Relaxed structures from a DFT study of these cases:
- tricarbonyl(trimethylenemethane)ruthenium adsorbed on a full inhibitor layer of benzotriazole (bound by benzotriazole → C6H4N3* + ½ H2; 4.7 per nm²) on bare Cu(111)
- the reaction Ru(tmm)(CO)3 → Ru(tmm)(CO)2* + CO* (Ru(tmm)(CO)3 = tricarbonyl(trimethylenemethane)ruthenium) at a full inhibitor layer of benzotriazole (bound by benzotriazole → C6H4N3* + ½ H2; 4.7 per nm²) on bare Cu(111)
- the reaction Ru(tmm)(CO)3 → Ru(CO)3* + tmm* (Ru(tmm)(CO)3 = tricarbonyl(trimethylenemethane)ruthenium) at a full inhibitor layer of benzotriazole (bound by benzotriazole → C6H4N3* + ½ H2; 4.7 per nm²) on bare Cu(111)
- the reaction [C6H4N3]* + Ru(tmm)(CO)3 → [C6H4N3]Ru(tmm)(CO)2* + CO (Ru(tmm)(CO)3 = tricarbonyl(trimethylenemethane)ruthenium) at a full inhibitor layer of benzotriazole (bound by benzotriazole → C6H4N3* + ½ H2; 4.7 per nm²) on bare Cu(111)
- tricarbonyl(trimethylenemethane)ruthenium adsorbed on a full inhibitor layer of benzotriazole (bound by benzotriazole → C6H4N3* + ½ H2; 4.7 per nm²), less one molecule per cell, on bare Cu(111)
- the reaction Ru(tmm)(CO)3 → Ru(tmm)(CO)2* + CO* (Ru(tmm)(CO)3 = tricarbonyl(trimethylenemethane)ruthenium) at a full inhibitor layer of benzotriazole (bound by benzotriazole → C6H4N3* + ½ H2; 4.7 per nm²), less one molecule per cell, on bare Cu(111)
- the reaction [C6H4N3]* + Ru(tmm)(CO)3 → [C6H4N3]Ru(tmm)(CO)2* + CO (Ru(tmm)(CO)3 = tricarbonyl(trimethylenemethane)ruthenium) at a full inhibitor layer of benzotriazole (bound by benzotriazole → C6H4N3* + ½ H2; 4.7 per nm²), less one molecule per cell, on bare Cu(111)

They can include metastable forms and reference structures, such as a clean host or a free molecule. Learned potentials proposed many of the starting structures, and made any amorphous part.

A slab (C43Cu108H30N18O3Ru), relaxed in r2SCAN+rVV10 with the first 54 atoms held:
203
Lattice="13.0813 0 0 -6.5407 11.3288 0 0 0 30" pbc="T T F"
Cu 2.907 0 6
Cu 7.267 0 6
Cu 11.628 0 6
Cu 0.727 1.259 6
Cu 5.087 1.259 6
Cu 9.448 1.259 6
Cu -1.454 2.518 6
Cu 2.907 2.518 6
Cu 7.267 2.518 6
Cu 0.727 3.776 6
Cu 5.087 3.776 6
Cu 9.448 3.776 6
Cu -1.454 5.035 6
Cu 2.907 5.035 6
Cu 7.267 5.035 6
Cu -3.634 6.294 6
Cu 0.727 6.294 6
Cu 5.087 6.294 6
Cu -1.454 7.553 6
Cu 2.907 7.553 6
Cu 7.267 7.553 6
Cu -3.634 8.811 6
Cu 0.727 8.811 6
Cu 5.087 8.811 6
Cu -5.814 10.07 6
Cu -1.453 10.07 6
Cu 2.907 10.07 6
Cu 1.454 0 8.056
Cu 5.814 0 8.056
Cu 10.174 0 8.056
Cu -0.727 1.259 8.056
Cu 3.634 1.259 8.056
Cu 7.994 1.259 8.056
Cu 1.454 2.518 8.056
Cu 5.814 2.518 8.056
Cu 10.174 2.518 8.056
Cu -0.727 3.776 8.056
Cu 3.634 3.776 8.056
Cu 7.994 3.776 8.056
Cu -2.907 5.035 8.056
Cu 1.454 5.035 8.056
Cu 5.814 5.035 8.056
Cu -0.727 6.294 8.056
Cu 3.634 6.294 8.056
Cu 7.994 6.294 8.056
Cu -2.907 7.553 8.056
Cu 1.454 7.553 8.056
Cu 5.814 7.553 8.056
Cu -5.087 8.811 8.056
Cu -0.727 8.811 8.056
Cu 3.634 8.811 8.056
Cu -2.907 10.07 8.056
Cu 1.454 10.07 8.056
Cu 5.814 10.07 8.056
Cu 6.52 8.798 10.049
Cu 8.716 0.002 10.145
Cu 13.073 0.006 10.11
Cu 6.537 1.247 10.081
Cu 10.883 1.245 10.101
Cu 2.159 1.253 10.081
Cu 0.002 2.505 10.083
Cu 4.352 2.502 10.108
Cu 8.74 2.494 10.143
Cu 2.178 3.723 10.145
Cu 6.543 3.79 10.104
Cu 10.875 3.769 10.094
Cu 0.008 5.02 10.107
Cu 4.352 5.001 10.095
Cu -2.208 6.275 10.08
Cu 2.177 6.274 10.105
Cu 6.556 6.276 10.109
Cu -0.015 7.548 10.064
Cu 4.346 7.527 10.109
Cu -2.215 8.813 10.133
Cu 2.171 8.779 10.132
Cu -4.371 10.032 10.092
Cu 0.019 10.055 10.144
Cu 4.335 10.055 10.096
Cu -2.165 11.295 10.076
Cu 8.697 5.033 10.17
Cu -4.358 7.546 10.154
Cu -3.649 11.296 12.022
Cu 5.08 1.223 12.103
Cu -1.432 2.523 12.054
Cu 7.267 2.532 12.062
Cu 5.069 3.722 12.129
Cu -1.473 5.033 12.071
Cu 2.898 4.968 12.117
Cu 5.097 6.246 12.082
Cu 0.679 6.289 12.093
Cu -1.495 7.527 12.054
Cu 7.205 7.561 12.081
Cu 5.07 8.82 12.091
Cu 2.872 9.995 12.127
Cu 7.238 10.087 12.059
Cu 5.078 11.322 12.1
Cu 7.302 0.089 12.162
Cu 0.71 1.245 12.224
Cu 9.422 3.743 12.177
Cu 0.736 3.777 12.183
Cu -3.608 6.382 12.207
Cu 3.044 7.466 12.198
Cu 0.697 8.751 12.159
Cu -1.465 9.965 12.163
Cu 9.526 1.304 12.293
Cu 2.893 2.48 12.318
Cu 7.273 5.093 12.267
Cu -3.646 8.86 12.346
C 3.594 1.148 13.523
N 0.97 7.398 13.785
N 7.189 8.446 13.81
N 6.501 0.028 13.967
C -0.116 3.977 14.043
N 5.562 3.963 13.987
N 9.371 4.411 14.009
N 2.32 7.304 14.022
N -0.796 10.228 14.004
N 2.831 10.576 13.968
N 9.948 0.467 14.145
N 9.66 5.732 14.057
N 6.415 4.999 14.173
N -4.708 8.941 14.243
C 0.318 1.042 14.391
O -0.905 4.781 14.385
O 3.725 0.578 14.536
Ru 1.209 2.713 14.531
O 12.768 0.121 14.712
N 6.204 8.541 14.68
N 0.251 7.439 14.883
N 5.058 3.482 15.084
N 2.531 9.967 15.069
H 7.806 2.27 15.246
N 9.4 3.828 15.172
N -1.141 9.885 15.208
C 6.624 0.441 15.253
H 3.12 4.58 15.446
C -3.129 6 15.354
C 2.452 7.307 15.357
C 10.084 0.594 15.498
C 6.434 5.203 15.522
H -2.463 8.064 15.46
C -4.957 9.366 15.515
C 2.093 4.383 15.702
H 1.415 5.215 15.749
C 7.257 1.542 15.83
H 4.572 7.155 15.774
C 6.757 9.104 15.781
H 11.165 2.414 15.878
H 7.751 6.87 15.944
C 1.14 7.395 15.898
H 3.572 2.189 16.032
C -2.706 7.161 16
C -0.604 10.818 16.036
C 5.569 4.24 16.088
C 9.759 4.792 16.062
C 2.971 10.768 16.072
C 3.573 7.191 16.187
C 10.694 1.548 16.309
C 2.534 2.09 16.306
C 7.08 6.132 16.344
H -3.098 10.139 16.297
C 1.756 3.248 16.485
C -4.138 9.936 16.496
C 0.36 2.986 16.573
H -0.343 3.81 16.63
H 2.196 1.155 16.729
H 0.048 2.047 17.01
C 6.174 9.423 17.012
C 7.175 1.653 17.2
H 5.123 9.247 17.189
C 0.92 7.341 17.281
C 9.931 4.724 17.448
C -2.564 7.083 17.369
C -0.682 10.945 17.429
C 5.337 4.167 17.466
C 3.334 7.133 17.541
C 2.914 10.572 17.455
C 10.681 1.325 17.67
H 7.654 2.494 17.685
C 6.843 6.058 17.699
H -0.083 7.382 17.68
C -4.721 10.224 17.712
H 4.674 3.416 17.877
H -2.268 7.973 17.913
H 2.425 9.701 17.869
C 6.483 0.709 17.99
H 9.752 3.803 17.986
C 6.991 9.982 17.966
H -1.207 10.212 18.03
C -2.783 5.888 18.088
C 2.028 7.194 18.083
C 10.051 0.2 18.243
H 4.175 7.036 18.216
H 11.172 2.035 18.325
C 5.99 5.082 18.259
H 7.333 6.772 18.35
H -4.112 10.665 18.494
H 6.578 10.25 18.932
H 6.455 0.849 19.065
H -2.655 5.891 19.164
H 1.906 7.131 19.159
H 10.046 0.092 19.322
H 5.842 5.066 19.333

A slab (C43Cu108H30N18O3Ru), relaxed in r2SCAN+rVV10 with the first 54 atoms held:
203
Lattice="13.0813 0 0 -6.5407 11.3288 0 0 0 30" pbc="T T F"
Cu 2.907 0 6
Cu 7.267 0 6
Cu 11.628 0 6
Cu 0.727 1.259 6
Cu 5.087 1.259 6
Cu 9.448 1.259 6
Cu -1.454 2.518 6
Cu 2.907 2.518 6
Cu 7.267 2.518 6
Cu 0.727 3.776 6
Cu 5.087 3.776 6
Cu 9.448 3.776 6
Cu -1.454 5.035 6
Cu 2.907 5.035 6
Cu 7.267 5.035 6
Cu -3.634 6.294 6
Cu 0.727 6.294 6
Cu 5.087 6.294 6
Cu -1.454 7.553 6
Cu 2.907 7.553 6
Cu 7.267 7.553 6
Cu -3.634 8.811 6
Cu 0.727 8.811 6
Cu 5.087 8.811 6
Cu -5.814 10.07 6
Cu -1.453 10.07 6
Cu 2.907 10.07 6
Cu 1.454 0 8.056
Cu 5.814 0 8.056
Cu 10.174 0 8.056
Cu -0.727 1.259 8.056
Cu 3.634 1.259 8.056
Cu 7.994 1.259 8.056
Cu 1.454 2.518 8.056
Cu 5.814 2.518 8.056
Cu 10.174 2.518 8.056
Cu -0.727 3.776 8.056
Cu 3.634 3.776 8.056
Cu 7.994 3.776 8.056
Cu -2.907 5.035 8.056
Cu 1.454 5.035 8.056
Cu 5.814 5.035 8.056
Cu -0.727 6.294 8.056
Cu 3.634 6.294 8.056
Cu 7.994 6.294 8.056
Cu -2.907 7.553 8.056
Cu 1.454 7.553 8.056
Cu 5.814 7.553 8.056
Cu -5.087 8.811 8.056
Cu -0.727 8.811 8.056
Cu 3.634 8.811 8.056
Cu -2.907 10.07 8.056
Cu 1.454 10.07 8.056
Cu 5.814 10.07 8.056
Cu 6.559 1.213 10.089
Cu 2.175 1.267 10.1
Cu 10.902 1.264 10.104
Cu -0.041 2.501 10.093
Cu 4.335 2.504 10.087
Cu 8.725 2.49 10.118
Cu 2.153 3.766 10.058
Cu 6.533 3.761 10.114
Cu -0.049 5.04 10.143
Cu 4.363 5.022 10.06
Cu 8.697 5.007 10.146
Cu 2.156 6.288 10.115
Cu 6.561 6.259 10.1
Cu -0.034 7.529 10.147
Cu 4.327 7.542 10.081
Cu -4.352 7.553 10.095
Cu -2.189 8.792 10.125
Cu 2.153 8.775 10.124
Cu 6.55 8.816 10.088
Cu -4.368 10.045 10.108
Cu 0.009 10.055 10.109
Cu 4.345 10.062 10.071
Cu -6.532 11.323 10.141
Cu -2.186 11.304 10.061
Cu 2.171 11.314 10.113
Cu 10.904 3.767 10.176
Cu -2.204 6.263 10.174
Cu 5.1 1.238 12.026
Cu 0.696 3.753 12.043
Cu 2.944 5.026 12.031
Cu 5.09 6.317 12.049
Cu 2.927 0.022 12.076
Cu 7.264 2.436 12.075
Cu 9.385 3.714 12.14
Cu 5.024 3.756 12.119
Cu 9.324 6.279 12.13
Cu 7.231 7.575 12.076
Cu 0.674 8.737 12.139
Cu 5.106 8.798 12.068
Cu 2.917 10.012 12.089
Cu -1.422 10.084 12.085
Cu 5.084 11.261 12.097
Cu 9.477 1.193 12.155
Cu 0.74 1.289 12.165
Cu -1.445 2.511 12.235
Cu 2.915 2.515 12.196
Cu 0.703 6.244 12.171
Cu -1.519 7.561 12.227
Cu 2.997 7.576 12.217
Cu -3.636 8.856 12.19
Cu -5.823 10.087 12.241
Cu 0.787 11.322 12.249
Cu -1.493 5.076 12.336
Cu 7.159 5.067 12.281
N 10.807 0.517 13.842
N 6.654 2.913 13.83
C 1.118 2.933 13.881
C 3.475 3.73 13.923
N -3.9 6.999 13.937
N 9.821 3.93 14.004
H 0.701 3.956 13.983
H 3.124 4.769 13.964
N 1.488 6.273 13.975
N 0.584 9.314 13.987
C -3.025 10.872 13.962
N 6.651 4.249 14.074
N 2.535 7.123 14.089
N 1.034 10.588 14.118
N 11.471 1.651 14.175
N -2.216 4.761 14.234
N -2.962 7.943 14.217
O -1.884 10.676 14.234
C 2.471 2.793 14.319
C 7.148 9.664 14.302
H 0.459 2.221 14.353
Ru -4.8 11.259 14.416
H 4.401 3.634 14.463
N 6.3 2.177 14.846
O 6.533 8.797 14.778
N 4.084 11.016 14.854
N 8.457 6.634 14.953
N 9.217 3.518 15.08
N 1.153 5.704 15.1
N 0.36 8.711 15.115
C 2.759 1.705 15.246
H 3.819 1.562 15.441
C 6.287 4.367 15.381
C 2.851 7.144 15.409
C 11.734 1.539 15.503
C 1.133 10.8 15.459
C -2.193 4.936 15.586
C -3.11 8.188 15.56
H 4.382 8.653 15.68
H 8.492 1.458 15.767
H 6.145 6.477 15.845
C 11.183 0.3 15.921
C 6.086 3.049 15.863
C 1.976 6.228 16.041
C -4.16 7.355 16.01
H -0.252 3.322 16.131
C 9.853 4.123 16.11
H -0.732 6.468 16.056
C 0.706 9.606 16.079
C 8.122 0.551 16.227
H 2.236 1.923 16.181
C 6.036 5.466 16.207
C 3.743 7.923 16.155
H -1.653 9.673 16.165
C -5.047 11.008 16.264
C -0.686 2.376 16.424
C -1.441 5.753 16.442
C -2.441 9.015 16.473
C 5.686 2.785 17.178
C 4.672 11.237 17.268
C 1.988 6.035 17.427
C 8.528 7.321 17.354
O -5.117 10.861 17.399
H 5.543 1.768 17.518
C 9.588 4.041 17.481
C 5.665 5.19 17.506
C 3.719 7.743 17.521
C 0.666 9.467 17.472
C 8.083 0.401 17.596
H 4.186 10.325 17.581
C -0.651 1.961 17.733
H 7.746 6.653 17.682
H 8.772 3.431 17.85
C -1.69 5.637 17.793
C -2.827 8.959 17.793
H 1.311 5.33 17.895
H 0.323 8.545 17.924
C 5.494 3.876 17.993
H 4.388 8.326 18.143
C 11.832 0.751 18.157
H 8.435 1.212 18.222
H 5.484 6.014 18.182
C 2.864 6.81 18.151
C -3.874 8.128 18.234
C 1.082 10.547 18.217
C -2.689 4.784 18.313
H -0.163 2.59 18.469
H -1.136 6.266 18.481
H -2.317 9.594 18.509
H 5.191 3.735 19.024
H 11.876 0.485 19.206
H 2.9 6.714 19.23
H -4.143 8.125 19.284
H 1.075 10.489 19.3
H 10.229 4.759 19.384

A slab (C43Cu108H30N18O3Ru), relaxed in r2SCAN+rVV10 with the first 54 atoms held:
203
Lattice="13.0813 0 0 -6.5407 11.3288 0 0 0 30" pbc="T T F"
Cu 2.907 0 6
Cu 7.267 0 6
Cu 11.628 0 6
Cu 0.727 1.259 6
Cu 5.087 1.259 6
Cu 9.448 1.259 6
Cu -1.454 2.518 6
Cu 2.907 2.518 6
Cu 7.267 2.518 6
Cu 0.727 3.776 6
Cu 5.087 3.776 6
Cu 9.448 3.776 6
Cu -1.454 5.035 6
Cu 2.907 5.035 6
Cu 7.267 5.035 6
Cu -3.634 6.294 6
Cu 0.727 6.294 6
Cu 5.087 6.294 6
Cu -1.454 7.553 6
Cu 2.907 7.553 6
Cu 7.267 7.553 6
Cu -3.634 8.811 6
Cu 0.727 8.811 6
Cu 5.087 8.811 6
Cu -5.814 10.07 6
Cu -1.453 10.07 6
Cu 2.907 10.07 6
Cu 1.454 0 8.056
Cu 5.814 0 8.056
Cu 10.174 0 8.056
Cu -0.727 1.259 8.056
Cu 3.634 1.259 8.056
Cu 7.994 1.259 8.056
Cu 1.454 2.518 8.056
Cu 5.814 2.518 8.056
Cu 10.174 2.518 8.056
Cu -0.727 3.776 8.056
Cu 3.634 3.776 8.056
Cu 7.994 3.776 8.056
Cu -2.907 5.035 8.056
Cu 1.454 5.035 8.056
Cu 5.814 5.035 8.056
Cu -0.727 6.294 8.056
Cu 3.634 6.294 8.056
Cu 7.994 6.294 8.056
Cu -2.907 7.553 8.056
Cu 1.454 7.553 8.056
Cu 5.814 7.553 8.056
Cu -5.087 8.811 8.056
Cu -0.727 8.811 8.056
Cu 3.634 8.811 8.056
Cu -2.907 10.07 8.056
Cu 1.454 10.07 8.056
Cu 5.814 10.07 8.056
Cu 6.553 1.248 10.147
Cu 10.915 1.249 10.103
Cu 2.177 1.271 10.088
Cu 0.004 2.489 10.08
Cu 4.363 2.477 10.115
Cu 8.702 2.53 10.123
Cu 10.883 3.74 10.13
Cu 2.19 3.754 10.078
Cu 6.502 3.755 10.119
Cu -0.002 5.044 10.087
Cu 4.363 5.021 10.115
Cu 8.697 4.996 10.122
Cu -2.206 6.274 10.062
Cu 2.156 6.3 10.106
Cu 6.526 6.268 10.126
Cu -0.003 7.533 10.106
Cu 4.338 7.522 10.109
Cu 8.705 7.54 10.108
Cu -2.186 8.804 10.112
Cu 2.174 8.797 10.07
Cu 6.545 8.812 10.073
Cu -4.375 10.045 10.099
Cu -0.001 10.066 10.131
Cu 4.374 10.063 10.094
Cu -2.175 11.294 10.123
Cu 2.162 11.327 10.082
Cu 6.54 11.327 10.155
Cu 0.742 3.794 12.047
Cu 2.909 10.064 12.043
Cu 5.124 1.127 12.13
Cu 9.456 1.271 12.059
Cu -1.382 2.562 12.146
Cu -1.457 5.033 12.076
Cu 2.861 5.066 12.065
Cu 9.431 6.273 12.094
Cu -1.475 7.477 12.065
Cu 7.276 7.533 12.106
Cu 0.734 8.766 12.089
Cu 5.069 8.791 12.055
Cu -3.639 11.312 12.077
Cu 0.762 1.288 12.237
Cu 7.239 2.528 12.178
Cu 2.876 2.58 12.187
Cu 5.002 3.786 12.172
Cu 9.559 3.772 12.241
Cu 7.22 5.013 12.165
Cu 0.665 6.211 12.231
Cu 5.032 6.227 12.212
Cu 2.918 7.589 12.162
Cu -3.644 8.777 12.167
Cu -1.432 9.967 12.221
Cu -5.808 10.085 12.178
Cu 0.819 11.318 12.203
Cu 5.015 11.262 12.19
C 1.963 0.445 13.654
N 6.054 8.143 13.664
N -0.711 1.828 13.89
N 4.182 2.949 13.865
N 7.498 3.754 13.887
H -2.783 9.334 13.916
N 11.747 0.618 14.047
N 4.75 1.696 13.95
N 2.11 7.681 13.966
N 8.848 3.811 14.107
N 1.18 6.693 14.089
H -1.304 7.447 14.085
N 0.505 10.844 14.076
N -0.51 9.987 14.269
N 5.651 7.083 14.386
N 6.485 9.18 14.385
C -3.535 8.813 14.517
H -4.454 9.323 14.739
O 1.905 0.432 14.812
C -1.978 6.986 14.812
H 9.139 1.263 14.938
H 0.619 4.162 14.945
N 6.791 3.831 14.995
C -3.307 7.472 14.958
C -0.393 2.248 15.145
H 3.221 5.353 15.119
H 3.817 9.729 15.065
N 4.804 1.235 15.15
C 3.901 3.3 15.155
H -1.68 6.017 15.181
C 2.386 8.096 15.228
N 11.631 0.267 15.286
N 0.861 6.446 15.328
C 0.958 11.227 15.293
C 8.995 3.925 15.444
C 0.259 3.386 15.61
N -0.715 9.786 15.562
C 8.513 0.774 15.674
C 3.443 4.483 15.724
C 5.854 7.456 15.671
C 6.362 8.786 15.669
C 3.235 9.087 15.715
H -1.96 3.998 15.865
C 12.201 1.262 16.026
C 4.286 2.205 15.957
C 7.689 3.939 15.997
C 1.6 7.302 16.088
C -3.931 7.156 16.213
C 0.17 10.556 16.245
C 10.123 4.001 16.27
H 8.2 7.595 16.447
Ru -2.276 8.568 16.373
H 9.353 6.204 16.669
H -5.947 10.436 16.84
H 5.355 5.74 16.876
C 5.704 6.759 16.876
C 6.711 9.442 16.857
C 8.681 0.969 17.026
C 0.369 3.514 16.979
C 3.356 4.508 17.103
C 3.294 9.23 17.082
C 4.178 2.235 17.348
C -0.734 1.388 17.41
H 9.462 1.633 17.368
C 7.486 4.032 17.382
H 0.83 4.405 17.38
C 1.68 7.451 17.479
C -3.068 9.856 17.492
H 3.938 9.994 17.495
C 9.906 4.117 17.626
H 3.033 5.421 17.586
C 0.331 10.775 17.614
H 6.486 4.004 17.796
C -1.538 7.656 17.821
H 4.479 1.386 17.947
C -0.104 2.526 17.867
C 3.702 3.403 17.905
C 7.859 0.334 17.981
C 6.04 7.418 18.035
C 2.541 8.415 17.953
C 6.537 8.744 18.029
H 11.98 0.623 18.083
H 1.085 6.841 18.144
C 8.603 4.132 18.178
O -3.601 10.583 18.212
H -2.323 4.212 18.286
H -0.289 10.263 18.338
O -1.255 7.003 18.732
H 0.03 2.674 18.932
H 8.027 0.543 19.031
H 3.604 3.486 18.981
H 5.945 6.901 18.983
H 2.632 8.569 19.022
H 6.818 9.205 18.969
H 8.492 4.217 19.252

A slab (C42Cu108H30N18O2Ru), relaxed in r2SCAN+rVV10 with the first 54 atoms held:
201
Lattice="13.0813 0 0 -6.5407 11.3288 0 0 0 30" pbc="T T F"
Cu 2.907 0 6
Cu 7.267 0 6
Cu 11.628 0 6
Cu 0.727 1.259 6
Cu 5.087 1.259 6
Cu 9.448 1.259 6
Cu -1.454 2.518 6
Cu 2.907 2.518 6
Cu 7.267 2.518 6
Cu 0.727 3.776 6
Cu 5.087 3.776 6
Cu 9.448 3.776 6
Cu -1.454 5.035 6
Cu 2.907 5.035 6
Cu 7.267 5.035 6
Cu -3.634 6.294 6
Cu 0.727 6.294 6
Cu 5.087 6.294 6
Cu -1.454 7.553 6
Cu 2.907 7.553 6
Cu 7.267 7.553 6
Cu -3.634 8.811 6
Cu 0.727 8.811 6
Cu 5.087 8.811 6
Cu -5.814 10.07 6
Cu -1.453 10.07 6
Cu 2.907 10.07 6
Cu 1.454 0 8.056
Cu 5.814 0 8.056
Cu 10.174 0 8.056
Cu -0.727 1.259 8.056
Cu 3.634 1.259 8.056
Cu 7.994 1.259 8.056
Cu 1.454 2.518 8.056
Cu 5.814 2.518 8.056
Cu 10.174 2.518 8.056
Cu -0.727 3.776 8.056
Cu 3.634 3.776 8.056
Cu 7.994 3.776 8.056
Cu -2.907 5.035 8.056
Cu 1.454 5.035 8.056
Cu 5.814 5.035 8.056
Cu -0.727 6.294 8.056
Cu 3.634 6.294 8.056
Cu 7.994 6.294 8.056
Cu -2.907 7.553 8.056
Cu 1.454 7.553 8.056
Cu 5.814 7.553 8.056
Cu -5.087 8.811 8.056
Cu -0.727 8.811 8.056
Cu 3.634 8.811 8.056
Cu -2.907 10.07 8.056
Cu 1.454 10.07 8.056
Cu 5.814 10.07 8.056
Cu 13.066 0.009 10.115
Cu 2.166 1.268 10.131
Cu 10.904 1.252 10.098
Cu -0.009 2.501 10.074
Cu 4.367 2.482 10.11
Cu 8.69 2.525 10.118
Cu 10.881 3.736 10.122
Cu 2.193 3.757 10.08
Cu 6.505 3.751 10.125
Cu 0.001 5.035 10.083
Cu 4.376 5.026 10.142
Cu 8.712 5.001 10.105
Cu -2.197 6.273 10.069
Cu 2.163 6.297 10.109
Cu 6.517 6.29 10.116
Cu -0.013 7.522 10.111
Cu 4.338 7.513 10.141
Cu 8.709 7.546 10.114
Cu -2.185 8.799 10.123
Cu 2.179 8.783 10.077
Cu 6.539 8.81 10.06
Cu -4.363 10.051 10.081
Cu 0.004 10.061 10.127
Cu 4.368 10.056 10.089
Cu -2.159 11.291 10.097
Cu 2.157 11.321 10.087
Cu 6.55 1.243 10.164
Cu 2.899 10.045 12.05
Cu 5.095 1.109 12.123
Cu 9.445 1.261 12.056
Cu 0.738 3.778 12.055
Cu -1.461 5.007 12.075
Cu 2.871 5.049 12.07
Cu 7.254 5.038 12.09
Cu 9.426 6.28 12.1
Cu -1.496 7.468 12.101
Cu 7.284 7.568 12.111
Cu 0.733 8.749 12.077
Cu 5.085 8.805 12.065
Cu -5.796 10.114 12.079
Cu -3.643 11.315 12.062
Cu 5 11.262 12.142
Cu 0.763 1.285 12.208
Cu -1.394 2.536 12.16
Cu 7.206 2.527 12.2
Cu 2.876 2.551 12.174
Cu 5.019 3.769 12.203
Cu 9.532 3.772 12.208
Cu 0.662 6.198 12.198
Cu 2.921 7.578 12.207
Cu -3.66 8.824 12.17
Cu -1.42 9.967 12.201
Cu 0.812 11.3 12.224
Cu 5.063 6.207 12.302
N 6.014 8.201 13.701
N -0.402 1.603 13.895
N 4.662 1.623 13.945
N 4.197 2.917 13.889
N 11.84 0.521 13.977
N 7.624 3.237 14.022
N 2.118 7.55 14.031
H -1.267 7.763 14.013
H -2.837 9.693 13.978
N 8.957 3.502 14.068
N 1.164 6.577 14.061
N 0.534 10.82 14.116
N 5.683 7.012 14.266
N -0.503 9.992 14.304
C -3.563 9.091 14.527
C -2.015 7.191 14.572
N 6.373 9.137 14.563
C -3.336 7.696 14.777
H -4.503 9.553 14.783
H -1.752 6.186 14.862
H 9.233 1.144 15
N 4.678 1.129 15.137
H 1.071 3.756 15.132
N 11.553 0.181 15.188
C -0.147 1.96 15.189
C 3.933 3.255 15.185
N 7.032 3.372 15.18
H 3.318 5.331 15.186
N 0.773 6.273 15.267
C 2.328 7.903 15.325
H 3.78 9.529 15.32
C 1.001 11.174 15.339
C 9.239 3.791 15.36
H -1.694 4.095 15.496
C 5.87 7.207 15.595
N -0.715 9.789 15.596
C 8.591 0.671 15.731
C 0.575 3.014 15.745
C 3.518 4.444 15.776
C 6.262 8.563 15.776
C 3.167 8.855 15.907
C 12.222 1.05 15.999
C 4.245 2.12 15.965
C 10.443 4.051 16.022
C -3.956 7.192 15.971
C 8.01 3.72 16.058
C 1.483 7.08 16.103
H 9.343 6.181 16.271
H 8.176 7.581 16.276
Ru -2.317 8.589 16.336
C 0.19 10.525 16.286
H 5.669 5.285 16.549
C 5.852 6.336 16.688
C 6.55 9.091 17.042
C 8.764 0.856 17.084
C 0.568 3.105 17.121
C 3.459 4.458 17.156
H 6.875 10.116 17.156
C 3.156 8.921 17.282
C 12.255 1.133 17.394
H 9.556 1.507 17.429
C 4.176 2.144 17.358
C 7.953 3.938 17.439
C 10.368 4.261 17.383
C 1.492 7.157 17.501
C -3.152 9.786 17.503
H 1.087 3.929 17.59
H 3.184 5.378 17.655
C 0.359 10.723 17.658
C -1.639 7.646 17.799
H 3.788 9.649 17.775
H 4.438 1.272 17.942
C -0.098 2.169 17.938
C 3.786 3.333 17.938
H -1.807 4.484 17.931
C 6.126 6.867 17.928
C 7.92 0.242 18.034
H 11.719 0.421 18.008
H 7.013 3.859 17.972
C 9.14 4.216 18.082
H 0.861 6.515 18.099
C 2.342 8.079 18.071
C 6.456 8.23 18.11
O -3.718 10.485 18.227
H -0.278 10.224 18.377
H 6.123 6.213 18.792
O -1.419 7.045 18.761
H -0.049 2.284 19.014
H 3.724 3.41 19.017
H 8.092 0.437 19.087
H 9.143 4.399 19.15
H 2.379 8.175 19.15
H 6.688 8.587 19.107
